Relaxed structures from a DFT study of MoO(OH)Cl2 adsorbed on Mo(321)

They can include metastable forms and reference structures, such as a clean host or a free molecule. Learned potentials proposed many of the starting structures, and made any amorphous part.

A slab (Cl2HMo67O2), relaxed in rev-vdW-DF2 with the first 30 atoms held:
72
Lattice="9.9571 0 0 -1.9914 11.1768 0 0 0 25" pbc="T T F"
Mo 0 0 6
Mo 7.966 1.863 6
Mo 5.974 3.726 6
Mo 3.983 5.588 6
Mo 1.991 7.451 6
Mo 0 9.314 6
Mo 2.987 0.532 6.841
Mo 0.996 2.395 6.841
Mo 8.961 4.258 6.841
Mo 6.97 6.121 6.841
Mo 4.978 7.983 6.841
Mo 2.987 9.846 6.841
Mo 5.974 1.065 7.683
Mo 3.983 2.927 7.683
Mo 1.991 4.79 7.683
Mo 0 6.653 7.683
Mo 7.966 8.516 7.683
Mo 5.974 10.379 7.683
Mo 8.961 1.597 8.525
Mo 6.97 3.46 8.525
Mo 4.978 5.322 8.525
Mo 2.987 7.185 8.525
Mo 0.996 9.048 8.525
Mo -0.996 10.911 8.525
Mo 3.983 0.266 9.366
Mo 1.991 2.129 9.366
Mo 0 3.992 9.366
Mo 7.966 5.854 9.366
Mo 5.974 7.717 9.366
Mo 3.983 9.58 9.366
Mo 6.993 0.787 10.209
Mo 4.994 2.658 10.216
Mo 2.991 4.525 10.176
Mo 1.007 6.399 10.222
Mo -0.976 8.251 10.224
Mo 6.993 10.107 10.224
Mo 6.001 5.051 11.042
Mo 0.046 1.302 11.066
Mo 8.002 3.18 11.06
Mo 4.021 6.889 11.071
Mo 2.041 8.76 11.079
Mo 0.047 10.624 11.073
Mo 1.01 3.73 11.842
Mo 2.998 1.863 11.885
Mo -0.954 5.588 11.901
Mo 7.004 7.417 11.913
Mo 5.008 9.278 11.925
Mo 3.022 11.167 11.925
Mo 6.005 2.379 12.739
Mo 3.981 4.237 12.726
Mo 7.978 0.517 12.768
Mo 1.989 6.09 12.756
Mo 0.003 8.005 12.795
Mo 7.984 9.809 12.776
Mo 9.028 2.916 13.45
Mo 1.03 1.093 13.467
Mo 6.967 4.756 13.518
Mo 2.953 8.567 13.492
Mo 0.99 10.402 13.499
Mo 4.898 6.648 13.603
Mo 0.034 5.275 14.214
Mo 5.957 9.007 14.231
Mo 4.018 1.643 14.331
Mo 1.989 3.512 14.341
Mo 7.894 7.181 14.264
Mo 4.008 10.941 14.285
Mo 5.056 4.029 15.204
O 4.318 5.897 15.579
H 3.335 5.952 15.602
O 3.3 3.078 15.725
Cl 7.256 5.196 15.99
Cl 5.86 1.645 16.086

A slab (Cl2HMo67O2), relaxed in rev-vdW-DF2 with the first 30 atoms held:
72
Lattice="9.9571 0 0 -1.9914 11.1768 0 0 0 25" pbc="T T F"
Mo 0 0 6
Mo 7.966 1.863 6
Mo 5.974 3.726 6
Mo 3.983 5.588 6
Mo 1.991 7.451 6
Mo 0 9.314 6
Mo 2.987 0.532 6.841
Mo 0.996 2.395 6.841
Mo 8.961 4.258 6.841
Mo 6.97 6.121 6.841
Mo 4.978 7.983 6.841
Mo 2.987 9.846 6.841
Mo 5.974 1.065 7.683
Mo 3.983 2.927 7.683
Mo 1.991 4.79 7.683
Mo 0 6.653 7.683
Mo 7.966 8.516 7.683
Mo 5.974 10.379 7.683
Mo 8.961 1.597 8.525
Mo 6.97 3.46 8.525
Mo 4.978 5.322 8.525
Mo 2.987 7.185 8.525
Mo 0.996 9.048 8.525
Mo -0.996 10.911 8.525
Mo 3.983 0.266 9.366
Mo 1.991 2.129 9.366
Mo 0 3.992 9.366
Mo 7.966 5.854 9.366
Mo 5.974 7.717 9.366
Mo 3.983 9.58 9.366
Mo 6.987 0.794 10.218
Mo 4.986 2.655 10.177
Mo 2.999 4.532 10.224
Mo 1.015 6.389 10.221
Mo -0.974 8.248 10.224
Mo 6.996 10.103 10.212
Mo 7.992 3.184 11.039
Mo 0.039 1.319 11.064
Mo 6.012 5.024 11.063
Mo 4.027 6.897 11.076
Mo 2.035 8.763 11.073
Mo 0.047 10.619 11.072
Mo 3.009 1.865 11.847
Mo 1.03 3.722 11.902
Mo -0.964 5.558 11.912
Mo 7.003 7.426 11.917
Mo 5.012 9.299 11.92
Mo 3.01 11.175 11.901
Mo 8.01 0.513 12.735
Mo 3.968 4.221 12.737
Mo 5.966 2.378 12.751
Mo 1.987 6.135 12.79
Mo 0.018 7.949 12.78
Mo 7.99 9.837 12.785
Mo 1.061 1.061 13.459
Mo 8.949 2.903 13.523
Mo 4.935 6.697 13.483
Mo 2.964 8.545 13.507
Mo 1.037 10.403 13.476
Mo 6.903 4.79 13.556
Mo 2.026 3.405 14.212
Mo 7.946 7.157 14.233
Mo -0.077 5.325 14.258
Mo 5.96 9.008 14.25
Mo 4.045 10.928 14.345
Mo 3.992 1.65 14.355
Mo 6.947 2.171 15.222
H 8.601 0.164 15.492
O 5.265 1.093 15.744
O 7.662 0.269 15.781
Cl 6.076 4.317 15.904
Cl 9.207 3.273 15.988

A slab (Cl2HMo67O2), relaxed in rev-vdW-DF2 with the first 30 atoms held:
72
Lattice="9.9571 0 0 -1.9914 11.1768 0 0 0 25" pbc="T T F"
Mo 0 0 6
Mo 7.966 1.863 6
Mo 5.974 3.726 6
Mo 3.983 5.588 6
Mo 1.991 7.451 6
Mo 0 9.314 6
Mo 2.987 0.532 6.841
Mo 0.996 2.395 6.841
Mo 8.961 4.258 6.841
Mo 6.97 6.121 6.841
Mo 4.978 7.983 6.841
Mo 2.987 9.846 6.841
Mo 5.974 1.065 7.683
Mo 3.983 2.927 7.683
Mo 1.991 4.79 7.683
Mo 0 6.653 7.683
Mo 7.966 8.516 7.683
Mo 5.974 10.379 7.683
Mo 8.961 1.597 8.525
Mo 6.97 3.46 8.525
Mo 4.978 5.322 8.525
Mo 2.987 7.185 8.525
Mo 0.996 9.048 8.525
Mo -0.996 10.911 8.525
Mo 3.983 0.266 9.366
Mo 1.991 2.129 9.366
Mo 0 3.992 9.366
Mo 7.966 5.854 9.366
Mo 5.974 7.717 9.366
Mo 3.983 9.58 9.366
Mo 6.988 0.797 10.223
Mo 5 2.655 10.225
Mo 3.017 4.523 10.213
Mo 1.012 6.382 10.202
Mo -0.981 8.237 10.193
Mo 6.982 10.11 10.223
Mo 0.028 10.607 11.029
Mo 0.036 1.308 11.062
Mo 8.008 3.169 11.076
Mo 6.021 5.036 11.079
Mo 4.023 6.921 11.085
Mo 2.035 8.772 11.08
Mo 3.021 1.84 11.902
Mo 1.039 3.7 11.882
Mo -0.98 5.567 11.91
Mo 6.992 7.449 11.892
Mo 5 9.309 11.875
Mo 3.032 11.147 11.91
Mo 2.033 6.082 12.733
Mo 0.004 7.969 12.717
Mo 7.949 9.81 12.735
Mo 7.975 0.511 12.777
Mo 5.979 2.39 12.795
Mo 4.025 4.231 12.771
Mo 0.944 1.112 13.435
Mo 8.941 2.941 13.495
Mo 6.968 4.813 13.487
Mo 5.029 6.704 13.489
Mo 0.974 10.368 13.528
Mo 2.961 8.482 13.656
Mo 3.886 1.602 14.248
Mo 1.964 3.446 14.231
Mo 3.999 10.867 14.198
Mo 0.066 5.3 14.259
Mo 6.005 9.042 14.307
Mo 8.006 7.221 14.363
Mo 0.262 8.614 15.28
O -0.327 6.681 15.612
O 2.176 8.001 15.633
H 2.266 7.033 15.776
Cl 1.099 10.909 16.042
Cl 7.829 8.989 16.195

A slab (Cl2HMo67O2), relaxed in rev-vdW-DF2 with the first 30 atoms held:
72
Lattice="9.9571 0 0 -1.9914 11.1768 0 0 0 25" pbc="T T F"
Mo 0 0 6
Mo 7.966 1.863 6
Mo 5.974 3.726 6
Mo 3.983 5.588 6
Mo 1.991 7.451 6
Mo 0 9.314 6
Mo 2.987 0.532 6.841
Mo 0.996 2.395 6.841
Mo 8.961 4.258 6.841
Mo 6.97 6.121 6.841
Mo 4.978 7.983 6.841
Mo 2.987 9.846 6.841
Mo 5.974 1.065 7.683
Mo 3.983 2.927 7.683
Mo 1.991 4.79 7.683
Mo 0 6.653 7.683
Mo 7.966 8.516 7.683
Mo 5.974 10.379 7.683
Mo 8.961 1.597 8.525
Mo 6.97 3.46 8.525
Mo 4.978 5.322 8.525
Mo 2.987 7.185 8.525
Mo 0.996 9.048 8.525
Mo -0.996 10.911 8.525
Mo 3.983 0.266 9.366
Mo 1.991 2.129 9.366
Mo 0 3.992 9.366
Mo 7.966 5.854 9.366
Mo 5.974 7.717 9.366
Mo 3.983 9.58 9.366
Mo 6.987 0.783 10.201
Mo 4.99 2.663 10.213
Mo 2.994 4.526 10.192
Mo 1.017 6.395 10.22
Mo -0.977 8.253 10.207
Mo 6.989 10.109 10.217
Mo 6.005 5.057 11.043
Mo 0.025 1.321 11.072
Mo 8.005 3.182 11.077
Mo 4.032 6.879 11.079
Mo 2.045 8.753 11.074
Mo 0.041 10.622 11.066
Mo 2.978 1.863 11.872
Mo 1.008 3.73 11.862
Mo -0.942 5.585 11.896
Mo 7.008 7.426 11.916
Mo 5.004 9.271 11.93
Mo 3.012 11.161 11.924
Mo 5.985 2.372 12.685
Mo 7.962 0.525 12.768
Mo 3.989 4.226 12.765
Mo 2.017 6.088 12.766
Mo 0.02 7.999 12.759
Mo 7.969 9.838 12.759
Mo 0.996 1.11 13.463
Mo 8.977 2.917 13.522
Mo 6.97 4.81 13.515
Mo 2.972 8.554 13.487
Mo 0.964 10.379 13.489
Mo 4.968 6.628 13.644
Mo 0.046 5.318 14.2
Mo 7.977 7.242 14.219
Mo 5.961 9.04 14.234
Mo 3.909 1.564 14.304
Mo 3.986 10.972 14.278
Mo 2.005 3.508 14.367
Mo 5.145 3.665 15.212
O 5.556 1.468 15.717
Cl 7.6 3.793 15.716
O 3.279 2.965 15.766
Cl 4.489 5.88 16.005
H 5.255 1.27 16.627

A slab (Cl2HMo67O2), relaxed in rev-vdW-DF2 with the first 30 atoms held:
72
Lattice="9.9571 0 0 -1.9914 11.1768 0 0 0 25" pbc="T T F"
Mo 0 0 6
Mo 7.966 1.863 6
Mo 5.974 3.726 6
Mo 3.983 5.588 6
Mo 1.991 7.451 6
Mo 0 9.314 6
Mo 2.987 0.532 6.841
Mo 0.996 2.395 6.841
Mo 8.961 4.258 6.841
Mo 6.97 6.121 6.841
Mo 4.978 7.983 6.841
Mo 2.987 9.846 6.841
Mo 5.974 1.065 7.683
Mo 3.983 2.927 7.683
Mo 1.991 4.79 7.683
Mo 0 6.653 7.683
Mo 7.966 8.516 7.683
Mo 5.974 10.379 7.683
Mo 8.961 1.597 8.525
Mo 6.97 3.46 8.525
Mo 4.978 5.322 8.525
Mo 2.987 7.185 8.525
Mo 0.996 9.048 8.525
Mo -0.996 10.911 8.525
Mo 3.983 0.266 9.366
Mo 1.991 2.129 9.366
Mo 0 3.992 9.366
Mo 7.966 5.854 9.366
Mo 5.974 7.717 9.366
Mo 3.983 9.58 9.366
Mo 6.991 0.796 10.218
Mo 4.997 2.645 10.21
Mo 2.999 4.52 10.215
Mo 0.999 6.389 10.187
Mo -0.976 8.26 10.216
Mo 6.99 10.118 10.208
Mo 4.01 6.921 11.035
Mo 0.043 1.312 11.07
Mo 7.993 3.184 11.076
Mo 6.011 5.039 11.074
Mo 2.041 8.745 11.08
Mo 0.055 10.62 11.071
Mo 3.011 1.849 11.93
Mo 0.99 3.728 11.878
Mo -0.99 5.597 11.853
Mo 7.026 7.45 11.887
Mo 5.022 9.291 11.908
Mo 3.018 11.125 11.927
Mo 3.985 4.233 12.712
Mo 2.002 6.096 12.729
Mo 7.978 0.523 12.761
Mo 5.973 2.381 12.778
Mo 0.028 7.96 12.767
Mo 7.994 9.868 12.765
Mo 0.974 1.078 13.483
Mo 8.972 2.975 13.47
Mo 6.98 4.778 13.519
Mo 4.977 6.674 13.495
Mo 0.981 10.405 13.491
Mo 2.96 8.474 13.683
Mo 7.993 7.186 14.201
Mo 5.988 9.12 14.217
Mo 3.975 10.87 14.237
Mo 3.995 1.599 14.274
Mo 1.985 3.507 14.329
Mo -0.025 5.377 14.329
Mo 3.191 5.699 15.219
O 2.517 7.609 15.62
O 1.312 5.048 15.708
Cl 5.684 5.803 15.728
H 1.546 7.642 15.772
Cl 3.659 3.23 16.186
